Relaxed structures: Hg0.5Zn0.0625Cd0.4375Se0.4375Te0.5625/Zn0.8125Cd0.1875Te on MgS0.0625Te0.9375(001)

Each layer is strained to the substrate's lattice, and an alloy is one quasirandom cell.

Bulk Hg0.5Zn0.0625Cd0.4375Se0.4375Te0.5625, strained in its (001) plane (7 Cd, 8 Hg, 7 Se, 9 Te and 1 Zn atoms), relaxed in r2SCAN+rVV10:
32
Lattice="9.0538 0 0 0 9.0538 0 0 0 12.4348" pbc="T T T"
Cd 8.981 4.546 0.613
Hg 0.079 8.985 0.564
Cd 4.503 0.001 0.661
Cd 4.645 4.522 0.834
Te 6.838 0.008 2.227
Te 2.254 0.05 2.331
Te 2.222 4.482 2.274
Se 6.869 4.495 2.26
Hg 6.779 6.71 3.768
Hg 6.825 2.307 3.89
Hg 2.312 6.768 3.889
Cd 2.126 2.297 4.047
Te 9.032 6.788 5.447
Se 8.993 2.304 5.534
Te 4.583 6.74 5.528
Te 4.526 2.323 5.552
Hg 9.048 0.058 7.013
Hg 0 4.526 7.065
Hg 4.559 9.049 7.14
Cd 4.525 4.546 7.309
Se 6.846 0.012 8.571
Se 6.848 4.513 8.612
Se 2.206 4.635 8.669
Te 2.218 8.96 8.723
Cd 6.919 2.243 10.001
Hg 6.828 6.817 10.04
Cd 2.146 2.393 10.125
Zn 2.124 6.656 10.096
Te 4.569 2.314 11.546
Se 0.081 6.735 11.494
Te 4.409 6.734 11.517
Se 9.021 2.285 11.613

Bulk Zn0.8125Cd0.1875Te, strained in its (001) plane (3 Cd, 16 Te and 13 Zn atoms), relaxed in r2SCAN+rVV10:
32
Lattice="9.0538 0 0 0 9.0538 0 0 0 11.7593" pbc="T T T"
Zn 0.016 0.017 0.708
Zn 4.503 0.021 0.699
Zn 0.022 4.508 0.715
Cd 4.504 4.515 0.71
Te 6.795 0.099 2.091
Te 2.248 0.004 2.174
Te 6.891 4.419 2.207
Te 2.163 4.527 2.29
Zn 2.227 2.227 3.678
Zn 6.829 2.219 3.682
Zn 2.219 6.83 3.668
Cd 6.824 6.824 3.671
Te 4.528 2.161 5.06
Te 4.42 6.893 5.138
Te 0.002 2.249 5.177
Te 0.097 6.795 5.256
Zn 0.017 0.015 6.643
Zn 4.507 0.02 6.638
Cd 4.516 4.505 6.635
Zn 0.022 4.505 6.653
Te 2.251 0.013 8.091
Te 6.801 9.051 8.056
Te 2.172 4.522 8.2
Te 6.89 4.531 8.168
Zn 6.83 2.228 9.54
Zn 2.232 2.232 9.556
Zn 2.229 6.829 9.568
Zn 6.827 6.828 9.557
Te 4.523 2.17 10.906
Te 4.529 6.891 10.941
Te 0.013 2.252 11.018
Te 9.053 6.801 11.054

A superlattice of the two layers (16 Cd, 12 Hg, 9 Se, 39 Te and 20 Zn atoms), relaxed in r2SCAN:
96
Lattice="9.0538 0 0 0 9.0538 0 0 0 36.3195" pbc="T T T"
Hg 0.067 0.045 0.734
Cd 4.507 0.077 0.665
Cd 4.603 4.449 0.759
Cd 8.974 4.482 0.77
Te 6.788 0.042 2.307
Te 2.26 4.438 2.332
Se 6.787 4.457 2.282
Te 2.303 0.082 2.403
Hg 6.739 6.692 3.767
Hg 2.329 6.762 3.891
Hg 6.792 2.318 3.98
Cd 2.141 2.292 4.141
Te 9.023 6.781 5.419
Te 4.519 2.327 5.643
Se 8.984 2.301 5.575
Te 4.575 6.736 5.561
Hg 9.046 0.027 7.018
Hg 9.045 4.545 7.071
Hg 4.552 9.031 7.177
Cd 4.516 4.565 7.353
Se 6.848 0.012 8.583
Se 6.846 4.515 8.62
Se 2.195 4.639 8.678
Te 2.206 8.956 8.743
Cd 6.904 2.248 10.006
Hg 6.811 6.818 10.032
Cd 2.155 2.399 10.13
Zn 2.126 6.65 10.104
Se 0.069 6.707 11.461
Te 4.41 6.727 11.517
Te 4.568 2.319 11.57
Se 9.017 2.305 11.595
Hg 0.07 8.972 12.892
Cd 8.959 4.551 13.049
Cd 4.509 9.042 13.098
Cd 4.671 4.534 13.288
Te 6.876 9.031 14.602
Te 2.21 0.014 14.684
Te 2.216 4.531 14.68
Se 6.885 4.532 14.731
Hg 6.906 2.269 16.243
Cd 2.101 2.283 16.327
Hg 2.201 6.792 16.332
Hg 6.879 6.761 16.262
Te 4.52 2.175 17.772
Se 9.049 2.28 17.934
Te 4.555 6.891 17.872
Te 9.043 6.765 18.037
Zn 0.013 0.146 19.242
Zn 4.524 0.047 19.322
Zn 0.023 4.374 19.308
Cd 4.511 4.496 19.341
Te 2.236 0.031 20.736
Te 6.823 0.129 20.672
Te 6.906 4.393 20.804
Te 2.156 4.501 20.88
Zn 2.199 6.836 22.217
Cd 6.855 6.83 22.212
Zn 2.232 2.223 22.273
Zn 6.837 2.216 22.283
Te 4.532 2.161 23.638
Te 4.428 6.891 23.655
Te 0.01 2.247 23.761
Te 0.102 6.795 23.821
Zn 0.021 0.011 25.208
Zn 4.509 0.003 25.171
Zn 0.027 4.504 25.217
Cd 4.523 4.522 25.181
Te 2.261 0.008 26.628
Te 6.8 9.042 26.591
Te 2.18 4.524 26.744
Te 6.893 4.532 26.716
Zn 2.235 2.228 28.089
Zn 6.833 2.217 28.068
Zn 2.232 6.831 28.098
Zn 6.834 6.832 28.094
Te 4.526 2.163 29.427
Te 0.015 2.239 29.545
Te 4.531 6.9 29.455
Te 0.007 6.81 29.572
Zn 0.032 0.009 31.003
Zn 4.498 0.02 30.976
Zn 0.023 4.512 30.968
Cd 4.51 4.52 30.956
Te 6.784 0.082 32.355
Te 6.895 4.448 32.438
Te 2.167 4.536 32.515
Te 2.272 9.048 32.474
Zn 6.821 2.235 33.87
Zn 2.241 2.262 33.915
Zn 2.243 6.795 33.945
Cd 6.779 6.824 33.955
Te 4.548 2.29 35.269
Te 9.041 2.266 35.335
Te 0.089 6.785 35.469
Te 4.412 6.768 35.466
